Relaxed point defects in Sr3BPO3 (P63/mmc)

Each is one defect in a periodic cell, named by the atoms that it adds and removes. Nearby atoms may have rearranged, and its site needn't be the most stable one. Unless it was free, the lattice is the bulk crystal's, which may come from another functional.

N in place of one O atom (B8NO23P8Sr24, charge -1), relaxed in r2SCAN:
64
Lattice="10.5239 0 0 5.262 9.114 0 0 0 12.7419" pbc="T T T"
Sr 2.612 1.533 1.298
Sr 7.909 1.531 1.301
Sr 10.523 6.025 1.333
Sr 5.26 6.063 1.307
Sr 10.523 0.008 3.185
O 4.066 2.346 3.184
O 6.453 2.348 3.185
O 9.327 2.263 3.184
O 11.716 2.263 3.185
B 5.259 3.039 3.184
B 10.522 3.034 3.184
O 5.26 4.413 3.183
N 10.523 4.431 3.183
Sr 7.966 4.543 3.182
Sr 13.081 4.547 3.182
O 6.695 6.907 3.184
O 9.082 6.948 3.184
O 11.962 6.948 3.183
O 14.348 6.909 3.184
B 7.882 7.61 3.184
B 13.161 7.611 3.183
O 7.874 8.987 3.183
O 13.171 8.988 3.183
Sr 10.525 9.111 3.179
Sr 10.525 6.022 5.032
Sr 2.61 1.53 5.069
Sr 7.912 1.527 5.068
Sr 5.261 6.059 5.062
P 5.261 0.023 6.383
P 2.663 4.557 6.404
P 7.861 4.558 6.403
P 5.262 9.103 6.382
Sr 5.26 3.041 7.647
Sr 10.524 3.047 7.643
Sr 7.896 7.597 7.641
Sr 13.149 7.596 7.64
Sr 0 0 9.552
Sr 5.261 0.006 9.556
O 2.632 0.142 9.555
O 7.893 0.143 9.555
B 2.632 1.522 9.554
B 7.896 1.522 9.554
O 1.437 2.211 9.554
O 3.826 2.211 9.554
O 6.701 2.21 9.553
O 9.091 2.212 9.554
Sr 2.638 4.557 9.554
Sr 7.885 4.557 9.555
O 5.263 4.702 9.555
O 10.525 4.7 9.555
B 5.263 6.08 9.554
B 10.526 6.079 9.554
O 4.068 6.77 9.554
O 6.459 6.77 9.555
O 9.331 6.767 9.553
O 11.72 6.768 9.554
Sr 5.261 3.037 11.462
Sr 10.525 3.045 11.466
Sr 7.901 7.594 11.468
Sr 13.148 7.593 11.468
P 5.261 0.023 12.724
P 2.663 4.558 12.705
P 7.86 4.557 12.704
P 5.261 9.103 12.726

N in place of one O atom (B8NO23P8Sr24, charge +1), loosely relaxed in r2SCAN:
64
Lattice="10.5239 0 0 5.262 9.114 0 0 0 12.7419" pbc="T T T"
Sr 2.615 1.521 1.3
Sr 7.904 1.522 1.291
Sr 5.261 6.078 1.301
Sr 10.521 6.077 1.305
Sr 5.259 0.005 3.183
O 4.066 2.347 3.186
O 6.456 2.349 3.186
O 9.321 2.273 3.189
O 11.724 2.273 3.191
B 5.26 3.037 3.185
B 10.523 3.001 3.18
O 5.26 4.415 3.183
N 10.517 4.409 3.163
Sr 7.91 4.556 3.182
Sr 13.135 4.55 3.181
O 6.696 6.903 3.183
O 9.084 6.935 3.189
O 11.96 6.933 3.188
O 14.347 6.904 3.184
B 7.886 7.604 3.184
B 13.158 7.604 3.184
O 7.88 8.981 3.183
O 13.164 8.981 3.182
Sr 5.265 9.112 3.181
Sr 2.62 1.517 5.073
Sr 7.906 1.513 5.078
Sr 5.261 6.07 5.071
Sr 10.526 6.065 5.056
P 5.258 0.015 6.378
P 2.64 4.558 6.387
P 7.886 4.558 6.389
P 5.262 9.101 6.38
Sr 5.26 3.038 7.658
Sr 10.522 3.046 7.656
Sr 7.894 7.6 7.654
Sr 13.154 7.602 7.661
Sr 5.265 0.001 9.555
Sr 10.52 0.003 9.553
O 2.633 0.143 9.555
O 7.891 0.143 9.554
B 2.632 1.522 9.553
B 7.894 1.523 9.553
O 1.438 2.211 9.552
O 3.828 2.211 9.553
O 6.698 2.21 9.552
O 9.089 2.212 9.553
Sr 2.635 4.562 9.554
Sr 7.886 4.558 9.556
O 5.262 4.7 9.554
O 10.524 4.701 9.555
B 5.263 6.079 9.554
B 10.525 6.08 9.556
O 4.068 6.768 9.553
O 6.458 6.769 9.555
O 9.33 6.77 9.555
O 11.72 6.77 9.556
Sr 13.157 7.601 11.448
Sr 5.263 3.034 11.451
Sr 10.524 3.042 11.452
Sr 7.895 7.599 11.455
P 5.262 0.019 12.733
P 2.64 4.559 12.719
P 7.886 4.563 12.72
P 5.261 9.103 12.73

N in place of one O atom (B8NO23P8Sr24, atomic moments summing to 0.7 μB), loosely relaxed in r2SCAN:
64
Lattice="10.5239 0 0 5.262 9.114 0 0 0 12.7419" pbc="T T T"
P 5.261 9.106 0.001
Sr 2.628 1.512 1.273
Sr 7.895 1.515 1.274
Sr 5.263 6.083 1.263
Sr 10.522 6.101 1.263
O 4.065 2.345 3.184
O 6.455 2.346 3.185
O 9.316 2.289 3.184
O 11.733 2.288 3.186
B 5.26 3.031 3.184
B 10.526 2.963 3.184
O 5.259 4.412 3.184
N 10.516 4.381 3.181
Sr 2.658 4.56 3.183
Sr 7.867 4.565 3.186
O 6.693 6.898 3.184
O 9.083 6.905 3.185
O 11.96 6.901 3.184
O 14.35 6.896 3.184
B 7.889 7.59 3.184
B 13.154 7.587 3.184
O 7.889 8.968 3.184
O 13.154 8.966 3.184
Sr 5.262 9.09 3.181
Sr 10.522 9.11 3.18
Sr 2.628 1.514 5.095
Sr 7.897 1.517 5.094
Sr 5.263 6.079 5.104
Sr 10.522 6.095 5.102
P 5.26 0.015 6.369
P 2.644 4.566 6.369
P 7.878 4.565 6.372
P 5.261 9.105 6.366
Sr 5.264 3.044 7.658
Sr 10.521 3.049 7.651
Sr 7.888 7.6 7.66
Sr 13.158 7.603 7.662
Sr 5.262 0.008 9.557
Sr 10.524 0.013 9.556
O 2.631 0.148 9.554
O 7.894 0.148 9.554
B 2.631 1.528 9.553
B 7.895 1.527 9.554
O 1.437 2.217 9.552
O 3.826 2.216 9.553
O 6.7 2.215 9.553
O 9.09 2.217 9.553
Sr 7.893 4.56 9.553
Sr 13.156 4.561 9.554
O 5.262 4.704 9.555
O 10.525 4.705 9.555
B 5.263 6.083 9.554
B 10.525 6.084 9.554
O 4.069 6.773 9.553
O 6.457 6.773 9.554
O 9.331 6.773 9.553
O 11.72 6.773 9.553
Sr 7.889 7.602 11.449
Sr 13.159 7.603 11.447
Sr 5.263 3.041 11.451
Sr 10.522 3.046 11.458
P 5.26 0.016 12.74
P 2.644 4.565 12.738
P 7.878 4.565 12.738
